Relaxed structures: amorphous SiO2/HfO2 with an oxide layer of 75% Ba and 25% Zr

Each slab has the added oxide between SiO2 below and HfO2 above. Learned potentials melted, quenched and relaxed it. DFT then relaxed only its middle, for up to 12 steps.

A slab (Ba6Hf24O106Si24Zr2), relaxed in r2SCAN:
162
Lattice="10.5 0 0 0 10.5 0 0 0 29" pbc="T T F"
O 5.556 5.339 5.071
O 2.915 6.08 5.097
O 3.831 10.454 5.11
O 4.749 7.971 5.191
O 6.627 9.704 5.214
O 1.243 9.675 5.345
O 7.293 3.114 5.623
Si 4.431 6.442 5.576
O 9.223 9.119 5.613
Si 5.069 9.499 5.65
O 1.045 4.351 5.731
O 0.517 7.113 5.729
Si 2.395 0.167 5.908
O 1.891 1.73 5.963
O 9.864 2.401 6.034
Si 1.555 5.878 5.987
Si 6.113 4.17 6.069
Si 0.204 8.68 6.121
Si 7.862 9.688 6.291
Si 0.844 2.901 6.467
O 4.822 3.277 6.541
Si 8.362 2.306 6.6
O 8.015 0.734 6.779
O 4.457 6.346 7.19
O 5.171 9.845 7.249
O 6.718 4.893 7.408
O 2.683 10.059 7.395
O 7.599 8.615 7.506
O 1.917 5.953 7.568
O 0.293 8.938 7.728
Si 4.509 2.993 8.121
O 8.348 3.036 8.071
O 0.941 3.118 8.081
Si 4.021 10.445 8.23
O 3.85 1.557 8.32
Si 3.371 5.82 8.253
Si 7.117 3.914 8.651
O 3.652 4.265 8.67
O 5.855 2.964 9.053
Si 7.68 8.692 9.142
Si 0.03 8.46 9.261
O 9.94 1.45 9.373
O 9.037 7.799 9.381
Si 0.465 2.695 9.601
O 3.546 6.435 9.696
O 1.312 7.623 9.731
O 4.356 10.054 9.745
O 6.237 8.208 9.81
O 8.032 10.162 9.772
O 7.629 4.811 9.886
O 10.078 3.902 10.289
O 0.071 9.683 10.312
Si 9.4 0.346 10.435
O 1.631 2.361 10.662
Si 2.502 7.134 10.699
Si 5.018 8.879 10.697
Si 8.845 4.735 10.999
O 3.584 8.236 11.236
O 9.565 6.163 11.393
Ba 4.106 2.252 11.516
O 1.777 6.243 11.822
O 9.409 0.818 11.937
O 5.704 9.435 12.036
O 8.313 4.059 12.343
Si 0.241 6.459 12.515
Ba 0.114 2.921 12.896
Ba 1.255 10.067 12.933
O 3.854 0.334 13.214
O 0.232 7.904 13.171
Si 4.915 9.675 13.488
O 4.474 3.231 13.736
O 0.059 5.372 13.684
O 4.142 8.29 13.885
O 4.008 5.722 14.403
O 6.063 9.957 14.612
Ba 8.047 5.345 14.697
Si 3.772 4.147 14.842
O 0.76 1.282 14.868
Si 4.533 7.153 14.995
O 2.166 3.892 15.147
O 6.138 7.23 15.256
Ba 6.221 1.873 15.606
Ba 1.088 6.556 15.713
Hf 7.444 8.825 15.832
O 8.89 7.482 16.013
O 8.312 0.099 16.159
Zr 0.92 2.569 16.201
O 9.687 3.707 16.168
O 4.508 3.841 16.258
O 3.602 7.446 16.263
O 2.383 2.023 17.714
O 7.433 8.788 17.797
O 10.294 1.914 17.943
O 7.719 2.2 17.863
O 7.754 5.503 17.862
O 2.467 5.564 17.907
O 4.974 1.894 18.017
O 10.29 5.681 17.995
O 2.369 9.182 18.012
O 4.884 9.187 18.044
Hf 8.885 0.341 18.091
O 10.049 9.077 18.061
Zr 3.788 3.926 18.211
Hf 8.955 3.861 18.19
O 4.965 5.681 18.163
Hf 8.918 7.267 18.257
Hf 3.658 7.384 18.298
Hf 3.626 0.301 18.451
O 7.441 0.265 19.518
Hf 6.366 2.078 19.503
Hf 1.125 5.57 19.517
Hf 6.399 5.557 19.533
Hf 6.258 9.03 19.536
Hf 0.984 9.096 19.522
Hf 1.075 2.057 19.564
O 2.227 3.767 19.659
O 7.488 3.82 19.746
O 2.179 7.332 19.721
O 7.488 7.298 19.749
O 2.227 0.397 19.865
O 4.967 3.772 19.92
O 10.188 3.793 19.879
O 4.936 0.305 20.032
O 10.177 0.35 19.961
O 10.176 7.327 19.967
O 4.928 7.416 19.993
O 0.831 2.074 21.645
O 6.081 2.074 21.643
O 0.833 5.575 21.647
O 6.083 5.576 21.645
O 0.836 9.069 21.649
O 6.083 9.072 21.645
O 3.555 2.082 21.838
O 8.804 2.073 21.837
O 3.553 5.585 21.84
O 8.805 5.577 21.841
O 3.555 9.08 21.84
O 8.807 9.074 21.84
Hf 4.67 0.33 22.126
Hf 9.921 0.325 22.127
Hf 4.67 3.833 22.127
Hf 9.92 3.826 22.127
Hf 4.672 7.331 22.129
Hf 9.924 7.326 22.132
Hf 2.084 2.081 23.229
Hf 7.332 2.074 23.227
Hf 2.084 5.581 23.233
Hf 7.335 5.575 23.23
Hf 2.087 9.079 23.233
Hf 7.336 9.074 23.23
O 0.789 0.331 23.602
O 6.037 0.329 23.601
O 0.788 3.831 23.602
O 6.038 3.829 23.601
O 0.793 7.325 23.608
O 6.043 7.326 23.603
O 3.231 0.332 23.651
O 8.48 0.324 23.651
O 3.231 3.832 23.653
O 8.48 3.823 23.65
O 3.236 7.333 23.66
O 8.485 7.326 23.657

A slab (Ba6Hf24O106Si24Zr2), relaxed in r2SCAN:
162
Lattice="10.5 0 0 0 10.5 0 0 0 29" pbc="T T F"
O 7.792 6.409 5.056
O 9.318 0.576 5.17
O 4.4 3.028 5.246
O 6.5 4.325 5.209
O 5.131 6.697 5.164
O 0.735 9.336 5.194
O 9.634 3.344 5.34
O 1.735 3.892 5.431
O 7.236 1.981 5.495
O 10.344 5.91 5.547
O 2.828 7.731 5.453
Si 6.416 5.857 5.631
Si 8.843 1.992 5.83
Si 5.953 2.95 5.811
O 9.013 8.357 5.809
Si 9.833 9.723 5.906
Si 0.259 4.372 5.95
Si 9.035 6.769 6.011
Si 2.049 9.017 6.051
Si 3.193 3.701 6.159
O 2.794 10.474 6.159
Si 3.943 6.858 6.266
O 3.531 5.275 6.64
O 3.059 2.506 7.282
O 6.294 5.914 7.26
O 9.304 1.963 7.399
O 5.747 2.725 7.4
Si 2.815 0.906 7.511
O 4.352 7.884 7.503
O 1.593 8.544 7.534
O 9.842 10.011 7.506
O 0.318 4.396 7.578
O 8.743 6.346 7.584
Si 10.226 0.905 8.233
O 1.346 0.961 8.202
O 3.918 0.04 8.396
Si 7.461 5.685 8.362
O 7.516 4.09 8.679
Si 4.357 8.925 8.71
Si 6.364 3.002 8.914
O 1.553 6.422 8.908
Si 0.48 5.222 9.031
Si 1.615 8.051 9.115
O 5.82 8.859 9.358
O 9.675 0.856 9.743
O 7.173 1.793 9.652
O 3.166 8.412 9.689
O 7.157 6.376 9.755
O 9.729 5.997 9.86
O 5.271 3.541 10.003
O 1.044 4.03 9.975
O 0.649 8.734 10.148
Si 8.553 1.736 10.546
Si 8.472 6.714 10.641
O 9.25 3.169 10.806
O 8.082 8.32 10.934
Si 6.413 8.724 10.892
Ba 3.02 0.607 11.045
Si 0.334 3.32 11.268
O 6.059 10.188 11.458
O 0.987 1.958 11.745
Si 5.124 3.743 11.655
O 5.654 7.653 11.795
O 8.271 1.046 11.973
O 8.426 5.953 12.059
O 4.646 2.252 12.219
O 4.319 4.985 12.191
O 6.666 3.622 12.357
O 0.294 4.517 12.39
Ba 10.411 9.79 12.389
O 2.961 9.235 12.611
Zr 3.775 7.507 12.696
Zr 6.341 1.144 12.772
Si 9.542 5.268 13.026
O 2.069 6.573 13.419
Si 7.174 3.81 13.926
O 9.947 6.565 13.895
O 8.77 4.189 13.956
O 5.931 0.006 14.284
O 7.075 2.299 14.516
Si 0.943 6.898 14.527
O 4.538 7.362 14.469
Ba 7.107 7.564 14.701
O 6.449 4.886 14.832
O 0.817 8.496 14.824
Ba 3.848 4.814 14.863
O 8.87 10.327 15.1
O 1.128 5.749 15.678
Hf 7.189 0.47 15.835
Ba 3.595 8.982 16.336
Hf 10.289 9.477 16.426
O 8.946 7.991 16.711
O 6.591 9.287 16.661
Ba 8.578 4.173 16.915
O 0.52 0.78 17.058
O 3.08 3.519 17.183
O 7.361 1.71 17.44
O 3.284 6.296 17.425
O 1.166 8.415 17.436
Hf 1.749 5.014 17.472
O 7.121 6.399 17.91
O 0.276 3.414 18.237
O 3.756 0.989 18.307
Hf 7.731 8.367 18.279
O 0.233 6.046 18.546
O 9.513 9.758 18.49
O 3.903 8.595 18.823
Hf 0.305 1.121 18.966
Hf 3.651 2.996 19.023
O 5.013 4.661 19.197
Hf 0.338 8.14 19.178
O 6.736 9.841 19.253
Hf 7.155 1.174 19.399
Hf 3.719 6.547 19.361
O 2.348 4.717 19.465
O 8.55 4.525 19.587
Hf 6.761 5.519 19.614
O 1.437 9.987 19.593
Hf 3.394 10.232 19.701
Hf 0.001 4.575 19.842
O 9.052 1.809 19.911
O 8.898 7.566 19.904
O 1.971 2.09 19.968
O 5.463 2.123 19.977
O 5.588 7.126 20.045
O 1.976 7.358 20.083
O 0.198 0.753 21.624
O 3.695 0.754 21.624
O 7.196 0.755 21.626
O 0.198 6.005 21.616
O 3.699 6.006 21.616
O 7.2 6.005 21.618
O 0.198 3.28 21.814
O 3.695 3.28 21.811
O 7.197 3.281 21.814
O 0.198 8.532 21.814
O 3.703 8.533 21.813
O 7.201 8.534 21.81
Hf 1.946 2.163 22.106
Hf 5.446 2.166 22.103
Hf 8.946 2.165 22.105
Hf 1.95 7.417 22.097
Hf 5.451 7.417 22.097
Hf 8.948 7.416 22.099
Hf 0.199 4.753 23.201
Hf 3.697 4.753 23.199
Hf 7.198 4.753 23.201
Hf 0.199 10 23.208
Hf 3.701 10 23.207
Hf 7.2 10.001 23.207
O 1.946 0.793 23.582
O 5.443 0.797 23.58
O 8.95 0.795 23.58
O 1.948 3.603 23.631
O 5.446 3.607 23.625
O 8.947 3.605 23.629
O 1.947 6.045 23.569
O 5.448 6.048 23.571
O 8.951 6.046 23.573
O 1.951 8.851 23.627
O 5.453 8.854 23.629
O 8.946 8.852 23.632

A slab (Ba6Hf24O106Si24Zr2), relaxed in r2SCAN:
162
Lattice="10.5 0 0 0 10.5 0 0 0 30" pbc="T T F"
O 3.676 7.601 5.384
O 3.082 10.198 5.518
O 5.307 5.463 5.599
O 2.122 2.226 5.68
O 2.661 4.949 5.674
O 0.123 4.007 5.875
O 5.762 9.239 5.891
Si 3.829 6.07 5.981
O 0.396 0.261 6.109
O 7.866 4.524 6.133
O 7.292 7.121 6.124
Si 4.127 9.036 6.063
O 8.884 2.026 6.234
Si 1.704 3.715 6.237
O 8.358 9.813 6.188
Si 1.979 0.696 6.256
Si 6.698 5.622 6.48
Si 9.169 3.607 6.558
Si 7.172 8.71 6.556
Si 9.377 0.523 6.686
O 3.804 6.419 7.564
O 4.008 9.13 7.679
O 1.901 3.538 7.84
O 2.336 0.606 7.851
O 6.119 5.39 8.032
O 9.402 3.874 8.143
O 7.287 8.563 8.19
O 9.405 0.626 8.313
O 8.967 6.445 8.427
Si 3.455 10.267 8.675
Si 4.685 5.792 8.755
Si 9.754 5.168 9.048
O 0.86 5.498 9.1
Si 8.414 7.812 9.101
O 4.608 0.813 9.198
O 9.801 8.733 9.163
Si 1.926 4.254 9.257
O 3.592 4.648 9.467
Si 9.757 10.301 9.631
O 0.52 0.642 10.128
O 2.794 9.739 10.084
O 4.883 6.494 10.186
O 1.617 3.157 10.364
O 9.33 4.856 10.572
O 7.85 7.797 10.607
O 6.226 9.84 10.565
Si 5.329 0.674 10.672
O 8.708 10.331 10.841
O 6.11 2.033 11.023
Si 0.838 1.895 11.091
Si 4.089 5.348 11.097
Si 7.549 9.282 11.278
O 10.027 2.547 11.729
O 5.162 4.37 11.725
Si 2.776 10.265 11.691
O 2.735 5.619 11.782
O 4.299 0.336 11.879
O 1.954 1.196 12.023
Si 9.258 3.991 12.003
Si 6.171 3.121 12.264
O 7.685 3.688 12.262
O 2.384 9.134 12.718
O 7.473 9.134 12.83
Ba 0.718 7.047 13.075
O 9.948 4.752 13.209
O 5.556 2.66 13.633
Ba 3.034 3.687 13.853
Si 7.965 9.585 14.386
O 9.145 0.134 14.503
Ba 4.529 8.407 14.458
O 2.487 6.283 14.562
O 8.627 8.098 14.799
O 6.54 9.899 15.028
O 2.15 1.741 15.34
Ba 0.725 10.178 15.914
Ba 5.447 1.448 16.029
Ba 9.423 4.129 16.011
O 7.485 5.963 15.965
O 4.366 4.593 16.093
Si 8.415 7.306 16.225
O 1.652 4.11 16.269
Zr 2.658 5.939 16.481
O 3.836 9.839 16.486
Si 1.994 2.569 16.717
O 9.933 6.864 16.656
O 1.874 7.873 16.848
O 4.425 7.014 16.883
Zr 5.911 5.242 17.125
O 7.102 3.427 17.193
O 7.622 8.27 17.22
O 0.633 2.089 17.526
O 3.364 2.332 17.573
Hf 3.692 8.597 17.892
O 1.812 5.958 18.49
Hf 0.413 7.457 18.553
O 6.209 6.431 18.76
O 5.42 4.136 18.983
O 9.182 4.092 18.972
O 9.006 6.701 19.009
O 1.965 8.984 19.033
O 5.449 9.13 18.98
O 9.441 9.177 18.987
Hf 7.351 2.998 19.175
Hf 7.456 8.016 19.209
O 5.891 1.592 19.517
Hf 0.169 2.742 19.467
Hf 3.955 2.742 19.468
O 2.065 3.545 19.461
O 8.764 1.604 19.593
O 3.568 0.966 20.257
O 0.623 1.043 20.391
O 3.817 6.429 20.401
Hf 2.141 5.347 20.5
O 0.458 6.525 20.517
Hf 5.398 10.359 20.54
Hf 9.334 10.374 20.533
Hf 9.107 5.494 20.611
Hf 5.588 5.559 20.59
Hf 2.079 10.11 20.681
O 7.37 9.553 20.834
O 7.329 4.054 20.939
O 7.343 6.705 20.944
O 0.186 3.998 21.112
O 3.961 3.959 21.124
O 0.343 9.174 21.206
O 3.858 9.18 21.172
O 2.1 5.182 22.748
O 5.602 5.185 22.75
O 2.098 10.431 22.743
O 5.598 10.433 22.738
O 9.089 10.432 22.74
O 9.091 5.183 22.752
O 2.102 2.653 22.937
O 5.599 2.656 22.942
O 9.097 2.657 22.939
O 2.101 7.903 22.939
O 5.603 7.903 22.942
O 9.1 7.903 22.939
Hf 0.35 3.77 23.229
Hf 3.851 3.77 23.23
Hf 7.348 3.773 23.233
Hf 0.349 9.018 23.225
Hf 3.853 9.017 23.223
Hf 7.35 9.019 23.223
Hf 2.1 1.181 24.326
Hf 5.598 1.179 24.326
Hf 9.096 1.182 24.326
Hf 2.101 6.433 24.331
Hf 5.602 6.432 24.336
Hf 9.099 6.433 24.335
O 0.351 2.326 24.749
O 0.351 5.136 24.703
O 3.85 5.135 24.705
O 7.347 5.136 24.713
O 0.342 10.386 24.696
O 3.852 10.383 24.696
O 7.345 10.386 24.698
O 3.847 2.325 24.756
O 7.348 2.328 24.756
O 0.351 7.579 24.754
O 3.851 7.578 24.754
O 7.353 7.581 24.758

A slab (Ba6Hf24O106Si24Zr2), relaxed in r2SCAN:
162
Lattice="10.5 0 0 0 10.5 0 0 0 30" pbc="T T F"
O 2.317 4.683 5.371
O 10.159 4.002 5.533
O 4.77 3.497 5.564
O 4.715 6.122 5.642
O 7.372 3.883 5.923
Si 3.841 4.795 5.963
O 1.594 2.268 6.145
Si 1.159 3.825 6.16
O 6.919 7.622 6.175
O 6.469 1.469 6.397
Si 6.066 3.047 6.447
O 2.811 0.039 6.517
Si 8.874 3.632 6.485
O 8.157 9.908 6.518
Si 5.41 7.195 6.652
O 4.389 8.449 6.72
O 8.982 2.022 6.778
O 9.612 7.793 6.932
Si 7.846 0.887 7.074
Si 8.081 8.376 7.059
Si 2.26 1.358 7.294
Si 3.17 9.232 7.41
O 3.602 4.779 7.562
O 1.856 8.238 7.577
O 1.033 4.197 7.746
O 8.996 4.578 7.807
O 5.712 3.369 8.019
O 3.384 2.216 8.106
Si 0.318 7.854 8.053
O 5.585 6.609 8.166
O 1.217 0.791 8.396
Si 4.162 3.597 8.505
O 7.567 8.204 8.618
O 7.768 0.681 8.66
Si 10.361 4.846 8.66
O 0.245 6.421 8.826
O 3.718 9.927 8.787
O 10.392 9.069 9.029
Si 6.412 7.28 9.333
Si 0.561 10.436 9.585
O 5.528 0.69 10.024
Si 7.008 1.341 9.981
O 4.562 4.109 10.024
O 10.38 4.192 10.122
Si 4.686 9.811 10.106
O 6.961 2.976 10.156
O 6.728 5.904 10.192
O 5.586 8.415 10.177
O 10.028 0.936 10.273
Si 6.122 4.336 10.588
O 1.594 9.977 10.697
O 7.712 0.742 11.321
O 3.924 9.864 11.547
Si 9.245 1.174 11.66
Si 10.024 4.175 11.738
O 2.537 7.577 11.673
Si 2.425 9.122 11.785
O 9.272 2.735 11.97
O 6.311 4.51 12.18
O 9.245 5.473 12.167
O 0.88 4.02 12.673
Ba 7.536 6.979 12.714
O 9.789 0.14 12.795
O 4.032 3.873 13.116
O 1.816 9.632 13.231
O 1.338 1.614 13.531
Si 5.496 4.23 13.635
Ba 2.613 5.903 13.576
Si 0.633 0.162 13.736
Ba 4.085 1.425 13.663
Si 0.794 3.097 14.078
O 5.488 5.805 14.235
O 6.137 3.128 14.575
O 9.865 3.068 14.704
O 2.004 3.617 15.017
O 7.364 7.248 15.268
O 0.271 10.343 15.253
Si 5.911 6.615 15.669
O 3.422 0.713 15.956
O 4.804 7.78 15.959
O 2.837 5.881 16.285
Ba 8.512 4.152 16.438
Zr 1.745 0.293 16.731
O 6.044 5.528 16.841
Ba 8.633 8.854 16.827
Hf 2.135 4.044 17.002
O 1.458 8.754 17.118
O 1.08 2.113 17.187
O 0.483 5.064 17.199
Zr 3.119 7.538 17.191
Ba 5.371 1.657 17.822
O 3.984 3.977 18.248
O 4.197 9.903 18.552
O 7.06 10.127 18.622
O 9.792 0.017 18.662
O 6.904 3.671 18.698
O 4.42 7.092 18.722
O 6.967 7.115 18.847
O 9.758 7.172 18.759
O 1.736 0.16 18.897
O 9.602 3.53 18.869
Hf 5.691 5.266 18.9
O 1.855 7.001 18.907
O 1.626 3.651 19.058
Hf 0.394 1.87 19.241
Hf 0.329 5.351 19.23
Hf 0.505 8.822 19.236
Hf 5.685 8.73 19.289
O 4.152 1.783 20.115
Hf 3.192 0.023 20.344
Hf 8.254 0.084 20.323
Hf 8.135 3.48 20.347
Hf 3.16 3.509 20.354
Hf 8.322 7.068 20.388
O 4.278 5.236 20.503
Hf 3.156 6.957 20.485
O 9.443 1.738 20.604
O 9.379 5.339 20.605
O 9.469 8.849 20.591
O 6.888 5.303 20.749
O 6.984 1.745 20.798
O 1.703 1.818 20.843
O 4.286 8.738 20.789
O 1.735 8.807 20.802
O 1.693 5.386 20.866
O 6.956 8.823 20.88
O 2.851 0.05 22.49
O 8.102 0.043 22.498
O 8.1 3.548 22.498
O 2.849 3.551 22.494
O 8.096 7.048 22.496
O 2.844 7.059 22.492
O 5.576 0.049 22.691
O 0.325 0.051 22.685
O 5.576 3.55 22.692
O 0.323 3.551 22.686
O 5.571 7.05 22.689
O 0.32 7.052 22.686
Hf 1.441 1.801 22.975
Hf 6.691 1.799 22.984
Hf 1.438 5.303 22.977
Hf 6.688 5.301 22.982
Hf 1.44 8.801 22.974
Hf 6.689 8.799 22.982
Hf 4.104 0.048 24.076
Hf 9.359 0.047 24.078
Hf 4.104 3.549 24.078
Hf 9.356 3.548 24.079
Hf 9.354 7.049 24.078
Hf 4.101 7.051 24.077
O 2.812 1.802 24.447
O 2.809 5.305 24.448
O 2.811 8.806 24.448
O 0.005 1.798 24.499
O 5.253 1.799 24.504
O 8.065 1.801 24.453
O 0.003 5.3 24.501
O 5.249 5.3 24.504
O 8.062 5.301 24.452
O 0.004 8.8 24.501
O 5.252 8.797 24.504
O 8.062 8.799 24.454

A slab (Ba6Hf24O106Si24Zr2), relaxed in r2SCAN:
162
Lattice="10.5 0 0 0 10.5 0 0 0 30" pbc="T T F"
O 1.498 8.148 5.425
O 9.318 9.075 5.527
O 4.139 8.991 5.554
O 3.448 6.298 5.845
O 6.758 9.815 5.794
Si 2.994 7.885 6.028
Si 0.307 8.926 6.216
O 0.81 10.486 6.319
Si 5.265 9.789 6.481
Si 8.231 9.89 6.453
O 5.073 0.924 6.655
O 8.931 0.849 6.844
O 4.364 3.748 6.885
O 0.397 2.699 7.097
Si 3.603 5.219 7.105
Si 0.012 1.104 7.207
Si 4.455 2.186 7.492
O 2.082 4.79 7.536
O 2.825 8.132 7.635
O 10.45 8.149 7.634
O 2.952 1.601 7.69
O 5.263 8.869 7.858
O 8.076 9.159 7.886
Si 1.056 3.74 8.206
O 4.382 6.175 8.213
O 8.307 6.559 8.305
Si 4.171 7.804 8.494
Si 9.045 8.014 8.464
O 0.596 0.721 8.706
O 5.297 2.321 8.891
Si 2.056 1.378 9.024
O 6.665 4.502 9.006
O 10.365 4.466 9.012
Si 8.417 5.137 9.164
O 1.802 2.925 9.422
O 9.537 8.281 9.944
O 2.85 0.432 10.034
Si 5.731 3.546 9.969
O 4.132 8.177 10.033
O 4.349 4.269 10.424
Ba 5.942 10.259 10.446
O 8.586 5.22 10.735
O 7.201 8.219 11.12
O 6.371 2.944 11.335
O 2.872 6.27 11.34
Si 3.366 7.8 11.434
Si 8.755 8.288 11.373
O 2.175 8.868 11.632
Si 2.609 10.483 11.611
Si 3.715 4.927 11.767
O 1.323 0.85 12.089
O 9.163 9.678 12.097
Si 9.238 5.57 12.187
O 9.599 7.146 12.221
O 4.043 0.104 12.253
O 7.259 0.961 12.454
O 2.642 3.984 12.521
O 0.062 4.676 12.495
O 4.505 7.933 12.56
O 4.942 5.349 12.76
Si 6.527 2.379 12.937
Si 8.399 0.05 13.214
O 8.05 5.399 13.233
Si 1.274 4.086 13.411
Si 0.742 1.018 13.605
Si 4.961 6.763 13.662
O 9.623 0.949 13.795
O 5.236 2.223 13.831
O 7.684 3.041 13.897
O 0.993 2.592 14.021
O 6.329 7.315 14.263
O 7.633 9.81 14.383
Ba 5.064 9.816 14.55
O 1.446 10.427 14.53
Si 7.962 4.493 14.59
O 3.771 6.652 14.707
O 1.515 4.907 14.773
Ba 1.151 7.592 14.867
O 9.362 4.76 15.336
Ba 4.192 4.193 15.559
O 6.808 5.037 15.586
Zr 7.349 7.087 16.132
Zr 0.399 3.883 16.407
Ba 8.612 0.15 16.529
O 9.114 7.958 16.541
O 6.055 8.397 16.73
O 9.674 2.449 16.834
O 2.249 8.416 16.826
Ba 2.101 0.352 16.879
O 2.212 3.057 16.876
O 0.261 4.44 18.346
O 7.485 6.749 18.267
O 0.158 9.748 18.389
O 7.534 1.55 18.514
O 4.22 1.611 18.475
O 4.172 6.844 18.486
O 4.266 4.118 18.583
O 0.642 7.058 18.611
O 4.146 9.416 18.577
O 7.552 4.037 18.651
Hf 2.508 7.992 18.735
Hf 9.376 8.086 18.719
O 7.639 9.335 18.654
O 0.696 1.871 18.845
Hf 5.829 8.12 18.785
Hf 2.54 2.817 18.941
Hf 9.284 2.795 18.913
Hf 5.9 2.784 19.057
Hf 0.565 0.247 20.131
Hf 4.15 0.194 20.12
Hf 4.156 5.514 20.083
Hf 7.588 5.481 20.061
Hf 0.566 5.577 20.079
Hf 7.616 0.167 20.152
O 9.264 6.631 20.206
O 2.484 1.313 20.343
O 2.401 6.54 20.297
O 5.902 6.622 20.291
O 9.284 1.355 20.36
O 2.256 9.308 20.408
O 5.868 1.358 20.455
O 2.286 4.086 20.467
O 9.393 4.102 20.543
O 5.855 9.316 20.539
O 5.852 4.078 20.603
O 9.382 9.305 20.565
O 0.603 5.21 22.217
O 4.103 5.206 22.22
O 7.584 5.209 22.221
O 0.601 10.461 22.222
O 4.086 10.453 22.216
O 7.606 10.455 22.221
O 0.597 2.687 22.419
O 4.095 2.677 22.403
O 7.591 2.683 22.409
O 0.601 7.933 22.409
O 4.099 7.929 22.411
O 7.603 7.933 22.419
Hf 2.349 3.8 22.7
Hf 5.841 3.802 22.704
Hf 9.344 3.798 22.702
Hf 5.849 9.044 22.701
Hf 2.35 9.051 22.702
Hf 9.353 9.052 22.708
Hf 0.597 1.214 23.805
Hf 4.093 1.213 23.797
Hf 7.594 1.216 23.8
Hf 0.601 6.466 23.799
Hf 4.098 6.463 23.804
Hf 7.597 6.462 23.806
O 2.351 2.365 24.228
O 5.841 2.363 24.228
O 9.339 2.363 24.227
O 2.351 5.173 24.171
O 5.843 5.17 24.182
O 9.346 5.173 24.168
O 2.348 7.615 24.23
O 5.848 7.612 24.231
O 9.353 7.613 24.231
O 2.345 10.422 24.177
O 5.844 10.422 24.164
O 9.351 10.424 24.179

A slab (Ba6Hf24O106Si24Zr2), relaxed in r2SCAN:
162
Lattice="10.5 0 0 0 10.5 0 0 0 30" pbc="T T F"
O 9.98 6.447 5.351
O 8.835 9.25 5.372
O 1.002 4.284 5.697
O 8.344 1.584 5.779
Si 9.176 7.733 5.99
O 3.7 4.014 6.115
O 8.813 4.104 6.093
O 5.351 8.254 6.146
O 4.013 0.08 6.153
O 2.123 1.965 6.218
Si 10.143 5.045 6.192
O 7.734 7.048 6.182
Si 8.335 0.041 6.301
O 6.27 3.27 6.363
Si 2.203 3.553 6.523
Si 7.845 2.907 6.614
O 1.362 9.98 6.577
O 6.756 10.362 6.64
O 5.545 5.747 6.733
Si 2.582 0.539 6.805
Si 5.262 9.753 6.769
Si 5.084 4.227 6.931
Si 6.294 7.138 6.863
O 10.095 8.07 7.286
O 9.394 0.018 7.556
Si 0.196 9.522 7.642
O 10.331 5.324 7.794
O 1.98 3.914 8.111
O 7.871 2.614 8.229
O 2.798 0.661 8.405
O 6.611 7.559 8.41
O 4.989 9.603 8.356
O 4.756 4.007 8.501
Si 0.583 4.335 8.841
O 10.26 2.956 9.013
O 0.914 9.46 9.091
Si 6.161 8.868 9.228
O 7.46 9.746 9.518
Si 8.797 2.636 9.604
Si 2.295 10.155 9.622
Si 4.425 4.741 9.932
O 4.344 6.374 9.892
O 3.067 8.781 10.065
O 8.844 1.199 10.334
O 0.721 4.922 10.314
O 6.223 1.391 10.406
Si 7.497 0.384 10.672
O 3.096 4.353 10.708
Si 4.123 7.761 10.74
O 5.57 8.479 10.655
O 8.4 3.66 10.849
O 5.601 4.059 10.82
O 2.125 0.614 10.883
Si 5.615 2.544 11.386
Si 1.744 4.451 11.602
Ba 9.534 6.391 11.781
O 4.184 2.03 11.906
Si 2.6 1.552 12.144
O 1.663 2.897 12.126
O 7.449 10.268 12.134
O 3.82 7.621 12.31
Si 8.097 3.433 12.531
O 6.67 2.589 12.627
O 1.351 5.561 12.644
O 7.696 4.979 13.018
O 8.978 8.324 13.148
O 9.267 2.858 13.371
O 6.155 8.437 13.364
Si 7.667 9.199 13.397
O 2.636 0.676 13.457
O 5.32 5.902 13.562
Si 4.865 7.461 13.605
Ba 1.466 8.823 14.13
Ba 5.278 0.621 14.248
Si 6.692 5.376 14.297
O 7.641 10.069 14.735
O 3.951 7.896 14.848
O 6.503 4.104 15.282
O 7.204 6.54 15.293
Ba 10.072 2.46 15.803
O 0.992 10.456 15.899
O 1.747 7.087 16.433
O 4.918 1.147 16.566
Ba 3.717 3.41 16.8
O 9.054 5.28 16.807
O 1.232 4.206 16.945
O 4.889 5.732 16.914
Zr 3.753 7.313 16.94
Ba 7.883 8.826 16.922
Hf 7.004 5.246 17.028
O 5.229 8.74 17.081
Zr 0.38 5.856 17.348
Hf 1.159 10.156 17.782
Hf 4.681 10.384 17.981
O 10.215 1.047 18.122
O 10.288 8.663 18.138
O 2.95 9 18.216
O 2.82 1.087 18.327
O 6.686 3.684 18.287
O 7.036 6.749 18.441
O 6.534 0.041 18.871
O 3.316 6.63 19.144
O 10.399 6.345 19.311
O 3.466 3.499 19.424
O 10.08 3.303 19.557
Hf 10.165 1.333 20.04
O 0.989 10.126 20
Hf 10.236 8.432 20.125
Hf 3.229 1.643 20.175
Hf 6.697 3.489 20.218
Hf 3.244 8.473 20.22
O 4.223 10.284 20.172
Hf 6.79 6.591 20.338
O 8.851 10.11 20.378
Hf 3.358 5.126 20.466
Hf 10.164 4.855 20.623
O 5.44 5.031 20.628
O 8.048 4.961 20.613
Hf 6.998 0.155 20.719
O 8.114 1.958 20.816
O 5.283 2.052 20.873
O 8.461 7.588 20.935
O 5.055 7.674 20.905
O 1.454 2.013 20.952
O 1.518 7.771 20.955
O 1.551 5.035 21.12
O 3.245 3.678 22.534
O 6.75 3.683 22.536
O 10.247 3.679 22.53
O 3.261 8.932 22.541
O 6.756 8.934 22.546
O 10.252 8.929 22.543
O 3.252 1.156 22.731
O 6.752 1.159 22.737
O 10.252 1.155 22.725
O 3.252 6.409 22.728
O 6.751 6.409 22.736
O 10.252 6.408 22.729
Hf 1.501 2.273 23.015
Hf 5.001 2.274 23.022
Hf 8.503 2.274 23.018
Hf 1.502 7.524 23.023
Hf 5.003 7.525 23.028
Hf 8.503 7.528 23.029
Hf 3.248 4.938 24.115
Hf 6.75 4.939 24.12
Hf 10.249 4.938 24.113
Hf 3.253 10.19 24.123
Hf 6.753 10.191 24.127
Hf 10.254 10.192 24.121
O 1.5 0.842 24.546
O 8.507 0.842 24.548
O 1.498 3.649 24.484
O 4.999 3.648 24.489
O 8.501 3.65 24.487
O 1.5 6.088 24.544
O 8.502 6.089 24.548
O 1.505 8.9 24.492
O 5.004 8.902 24.497
O 8.504 8.901 24.5
O 5 0.841 24.551
O 4.997 6.088 24.551
